Relaxed surfaces of AsGaZr2O8 (I-4)

Miller indices refer to the conventional cell with roughly a = 4.9 Å, c = 10.6 Å. A slab's termination, or an adsorbate's site, needn't be the most stable one. Unless it was free, the lattice is the bulk crystal's, which may come from another functional.

A (112) slab (4 As, 4 Ga, 32 O and 8 Zr atoms), relaxed in r2SCAN with the first 20 atoms held:
48
Lattice="6.3199 0 0 0 6.9246 0 0 0 25.9686" pbc="T T F"
O 0.3 0.13 11.277
Zr 4.423 0 11.458
Ga 1.263 1.731 11.458
As 4.423 3.462 11.458
Zr 1.263 5.193 11.458
O 5.274 4.91 11.718
O 5.002 2.015 12.134
O 2.915 3.711 12.201
O 2.604 6.676 12.676
O 1.143 2.107 13.293
O 1 4.818 13.511
O 5.135 6.794 13.545
O 4.724 3.593 14.173
As 2.526 0 14.355
Zr 5.686 1.731 14.355
Zr 2.526 3.462 14.355
Ga 5.686 5.193 14.355
O 3.377 1.447 14.615
O 3.105 5.477 15.031
O 1.019 0.248 15.097
O 5.849 6.346 6.852
O 4.929 2.451 7.561
O 2.868 6.828 7.719
O 2.141 3.55 8.09
As 6.191 6.885 8.33
Zr 3.259 1.682 8.516
O 0.881 1.345 8.622
Zr 0.043 3.268 8.594
Ga 2.565 5.291 8.563
O 0.582 5.456 9.118
O 4.882 0.369 9.376
O 4.477 3.318 9.773
O 2.971 5.565 10.374
O 2.901 1.377 10.596
O 0.729 3.293 10.606
O 0.717 3.211 15.627
O 5.586 5.542 16.122
O 5.371 1.263 16.353
O 3.225 3.341 16.458
Ga 3.685 1.668 16.952
O 2.849 0.098 17.317
Zr 3.993 5.221 17.277
Zr 0.48 6.873 17.331
As 0.576 3.411 17.36
O 1.453 4.857 17.723
O 1.178 1.962 17.989
O 5.319 3.579 17.952
O 5.303 6.34 18.437

A (100) slab (5 As, 5 Ga, 40 O and 10 Zr atoms), relaxed in r2SCAN:
60
Lattice="4.8964 0 0 0 10.5743 0 0 0 27.1912" pbc="T T F"
O 1.219 3.938 7.665
O 3.616 6.374 7.75
O 3.969 9.22 7.735
O 0.805 0.974 7.813
Zr 0.104 5.315 8.629
As 4.708 10.463 8.603
Ga 2.878 7.767 8.681
Zr 2.125 2.632 8.822
O 3.397 0.776 9.332
O 1.144 7.093 9.287
O 3.973 3.53 9.516
O 0.755 9.797 9.919
O 1.565 4.423 10.116
O 3.267 8.737 10.235
O 3.754 6.142 10.346
O 1.222 1.796 10.362
Zr 2.38 0.03 11.123
Ga 4.77 2.818 11.145
Zr 0.06 7.997 11.128
As 2.492 5.363 11.165
O 3.421 1.808 11.929
O 1.292 6.255 11.966
O 1.553 8.918 12.248
O 3.318 4.46 12.34
O 4.047 9.774 12.362
O 0.843 3.613 12.567
O 3.857 7.076 12.73
O 1.202 0.905 12.793
As 0 0.008 13.596
Zr 2.448 2.67 13.596
Zr 0 5.356 13.596
Ga 2.448 7.974 13.596
O 3.695 0.905 14.398
O 1.04 7.076 14.461
O 4.054 3.613 14.624
O 0.85 9.774 14.829
O 1.578 4.46 14.851
O 3.344 8.918 14.943
O 3.604 6.255 15.225
O 1.475 1.808 15.262
Ga 0.127 2.818 16.046
As 2.405 5.363 16.026
Zr 2.516 0.03 16.068
Zr 4.836 7.997 16.064
O 3.675 1.796 16.829
O 1.142 6.142 16.846
O 1.629 8.737 16.956
O 3.331 4.423 17.075
O 4.142 9.797 17.272
O 0.923 3.53 17.675
O 1.5 0.776 17.859
O 3.752 7.093 17.904
Zr 2.772 2.632 18.369
Ga 2.018 7.767 18.51
Zr 4.793 5.315 18.563
As 0.189 10.463 18.589
O 4.091 0.974 19.378
O 1.28 6.374 19.441
O 3.677 3.938 19.526
O 0.927 9.22 19.456

A (001) slab (2 As, 2 Ga, 16 O and 4 Zr atoms), relaxed in r2SCAN with the first 8 atoms held:
24
Lattice="4.8964 0 0 0 4.8964 0 0 0 24.6898" pbc="T T F"
Ga 2.448 0 10.998
Zr 0 2.448 10.998
O 3.846 0.866 11.903
O 1.05 4.03 11.903
O 1.249 1.6 12.787
O 3.647 3.296 12.787
Zr 0 0 13.642
As 2.448 2.448 13.642
O 1.164 0.989 7.31
O 3.732 3.907 7.31
As 0 0 8.047
Zr 2.448 2.448 8.502
O 4.014 1.156 8.956
O 0.882 3.74 8.956
O 1.586 1.402 10.04
O 3.311 3.495 10.04
O 3.298 1.204 14.38
O 1.599 3.692 14.38
O 0.893 1.117 15.308
O 4.003 3.779 15.308
Zr 2.448 0 16.224
Ga 0 2.448 16.413
O 3.59 1.349 17.101
O 1.306 3.548 17.101

A (103) slab (4 As, 4 Ga, 32 O and 8 Zr atoms), relaxed in r2SCAN with the first 18 atoms held:
48
Lattice="4.8964 0 0 -2.4482 9.0497 0 0 0 25.9689" pbc="T T F"
Zr 2.448 1.544 11.317
O 0.866 2.926 11.438
O -1.05 8.782 11.507
O 3.296 3.603 12.04
As 2.448 5.076 12.032
O -1.249 6.263 12.231
O 1.05 7.376 12.519
O 4.03 1.22 12.665
Ga 2.448 8.607 12.748
O 1.249 4.887 13.221
O 1.6 1.576 13.499
Zr 0 3.089 13.463
Zr 0 6.62 14.178
O -1.582 8.001 14.298
O -1.05 4.808 14.368
As 2.448 1.102 14.893
O 0.848 8.679 14.9
O 3.647 2.289 15.091
O 3.156 4.126 7.252
O 3.958 0.732 7.631
Zr 2.567 2.444 7.964
O 1.145 3.809 8.624
Zr 2.334 5.575 8.591
O 0.833 6.81 8.662
As 4.808 0.079 8.95
O -1.649 7.672 8.901
O 1.188 1.202 9.19
O 3.469 2.53 9.694
O -0.977 5.298 9.875
Ga -0.011 3.726 10.045
O 1.237 8.978 10.243
Zr -0.01 7.139 10.551
O 1.516 5.473 10.656
O 1.07 3.43 15.379
O 1.575 6.289 15.464
Ga 2.492 4.671 15.678
O 1.298 0.906 16.139
Zr 2.388 8.082 16.375
O -0.894 6.75 16.464
Zr -0.077 2.75 17.012
O 3.381 4.026 17.122
O 3.857 0.895 17.351
O 1.364 7.293 17.914
Ga 2.191 0.96 18.076
As -0.251 6.839 18.122
O -1.085 8.39 18.34
O 1.22 2.386 18.462
O -0.547 5.693 19.192

A (107) slab (8 As, 8 Ga, 64 O and 16 Zr atoms), relaxed in r2SCAN with the first 37 atoms held:
96
Lattice="4.8964 0 0 -2.4482 17.9346 0 0 0 26.9297" pbc="T T F"
O 0.866 14.525 11.34
O 1.6 17.267 11.419
Ga 0 10.915 11.507
O 1.199 4.179 11.712
O 1.398 6.797 11.83
Zr 2.448 0.778 11.868
O -0.866 12.517 11.959
O -1.6 14.975 12.126
O 3.697 2.559 12.212
Zr 2.448 8.575 12.228
O 3.499 5.142 12.341
As 2.448 16.373 12.589
O 0.866 9.846 12.783
O 1.6 12.588 12.863
Ga 0 6.236 12.95
O -1.249 17.435 13.156
O 1.398 2.118 13.274
Zr 0 14.034 13.311
O -0.866 7.838 13.403
O 3.296 10.296 13.57
Zr 2.448 3.897 13.672
O 1.249 15.815 13.656
O 3.499 0.463 13.785
As 2.448 11.694 14.033
O 0.866 5.167 14.227
O 1.6 7.909 14.306
Ga 0 1.557 14.394
O -1.249 12.756 14.599
O -1.05 15.374 14.717
O 4.03 3.16 14.846
Zr 0 9.355 14.755
O 3.296 5.618 15.013
O 1.249 11.136 15.099
Zr 0 17.152 15.115
O 1.05 13.719 15.228
As 2.448 7.015 15.476
O 0.866 0.488 15.67
O 3.71 3.055 7.476
O 1.23 10.883 7.724
O 1.102 1.024 8.03
Zr -0.107 4.45 8.191
O -1.03 8.617 8.299
Ga 2.423 2.16 8.51
O 3.593 6.059 8.62
As 0.489 12.075 8.683
O 1.201 13.551 8.678
O 1.348 16.449 8.832
O -1.15 11.743 8.887
O 1.638 3.878 8.993
O 1.027 6.357 9.061
Zr 2.518 9.913 9.051
As -0.221 7.504 9.344
Zr -2.408 17.931 9.366
O -1.28 14.54 9.552
O 3.378 1.325 9.881
O 1.044 8.742 9.867
Ga 0.131 15.658 9.931
O 4.076 3.999 10.065
O 1.25 11.492 10.223
Zr 2.45 5.487 10.463
O -0.838 17.197 10.534
O 0.902 1.729 10.696
O 3.69 7.285 10.748
Zr 2.543 13.499 10.7
O 3.401 9.913 10.897
As 0.037 3.061 11.216
O 1.536 3.101 15.741
Ga 2.408 14.847 15.751
O 3.687 8.043 16.017
O -1 10.67 16.156
O 1.581 16.446 16.217
Zr -0.048 4.501 16.266
O 3.228 1.019 16.64
O 1.288 6.418 16.573
Zr 0.086 12.396 16.635
O 1.141 9.046 16.729
O -1.44 13.869 16.944
As 2.263 2.511 17.209
O -0.852 16.557 17.297
Ga 2.58 10.106 17.398
Zr 4.83 0.059 17.467
O 3.719 3.309 17.567
O 3.864 5.978 17.72
O 1.756 11.754 17.751
O 1.337 4.113 17.93
Zr -0.024 7.826 17.99
O 1.036 14.393 17.961
O 1.217 1.534 18.162
Ga 2.175 5.679 18.347
As 0.117 15.747 18.459
O 3.521 9.088 18.589
O -0.645 12.135 18.6
Zr 2.817 13.329 18.715
O 1.238 16.917 18.955
O 1.272 6.959 19.221
O -1.003 15.058 19.526

A (118) slab (9 As, 9 Ga, 72 O and 18 Zr atoms), relaxed in r2SCAN with the first 48 atoms held:
108
Lattice="6.9246 0 0 3.4623 14.8241 0 0 0 28.3199" pbc="T T F"
Zr 1.731 3.097 11.902
Ga 5.193 3.097 11.902
O 8.939 12.663 11.994
O 1.355 5.159 12.083
O 5.569 4.915 12.176
O 6.676 7.235 12.237
O 4.91 12.199 12.171
O 3.593 14.715 12.157
O 3.711 6.705 12.439
O 6.794 14.013 12.425
Zr 3.462 8.892 12.519
As 6.925 8.892 12.519
Ga 5.193 14.686 13.137
Zr 8.656 14.686 13.137
O 5.477 9.429 13.229
O 4.818 1.924 13.318
O 2.107 1.681 13.411
O 8.372 8.964 13.406
O 7.055 11.48 13.392
O 3.214 4 13.472
O 7.173 3.47 13.674
O 3.332 10.778 13.66
As 3.462 5.657 13.754
Zr 6.925 5.657 13.754
Zr 5.193 11.452 14.371
Ga 8.656 11.452 14.371
O 2.015 6.194 14.464
O 4.91 5.73 14.641
O 3.593 8.246 14.627
O 9.032 13.27 14.646
O 4.818 13.514 14.553
O 6.676 0.765 14.707
O 3.711 0.235 14.909
O 6.794 7.543 14.895
Zr 3.462 2.422 14.989
As 6.925 2.422 14.989
Ga 5.193 8.217 15.606
Zr 8.656 8.217 15.606
O 5.477 2.959 15.698
O 8.28 10.279 15.787
O 1.447 2.495 15.876
O 7.055 5.011 15.862
O 5.569 10.035 15.88
O 6.676 12.355 15.942
O 3.332 4.309 16.13
O 3.711 11.825 16.144
Zr 3.462 14.012 16.224
As 6.925 14.012 16.224
O 1.813 3.636 7.441
As 7.423 3.214 8.447
O 5.831 3.739 8.404
O 7.261 1.504 8.491
O 3.689 1.364 8.624
Zr 3.504 3.66 8.88
O 3.724 5.478 9.468
O 6.833 6.279 9.726
O 6.831 13.456 9.747
O 1.521 3.611 9.812
As 3.489 0.325 9.909
O 3.65 13.221 9.93
Zr 6.956 0.49 10.2
O 2.07 0.847 10.721
Zr 5.105 6.471 10.662
O 4.937 0.488 10.834
Ga 8.231 6.556 10.798
O 3.658 3.088 10.884
O 3.198 10.528 10.875
O 4.726 8.342 10.952
O 6.784 2.363 11.23
O 2.025 8.121 11.159
As 3.46 12.109 11.202
O 7.027 10.084 11.256
Zr 6.942 12.117 11.428
Ga 1.706 4.886 16.945
Zr 5.269 4.932 16.867
O 5.452 14.436 16.95
O 3.599 1.603 17.112
O 4.723 7.1 17.111
O 8.383 13.929 17.098
O 2.161 6.794 17.166
O 3.211 9.33 17.304
Zr 6.915 10.776 17.303
O 6.755 0.99 17.401
O 7.159 8.697 17.569
As 3.483 11.069 17.64
Zr 1.726 1.7 18.041
Ga 5.167 1.784 18.156
O 1.619 3.629 18.303
O 5.281 3.591 18.28
O 3.613 12.956 18.349
O 6.68 5.904 18.36
O 4.997 10.703 18.411
O 8.832 11.162 18.38
Zr 3.385 7.795 18.56
O 6.746 12.613 18.694
As 6.923 7.479 18.807
Zr 8.565 13.469 19.276
Ga 5.194 13.422 19.441
O 4.989 0.54 19.521
O 1.784 0.384 19.56
O 8.418 7.59 19.615
O 5.438 8.026 19.574
O 3.318 9.484 20.242
Ga 8.797 10.607 20.406
O 7.134 9.971 20.471
Zr 5.223 10.295 20.458
O 4.964 12.143 20.771
O 8.88 12.338 20.862
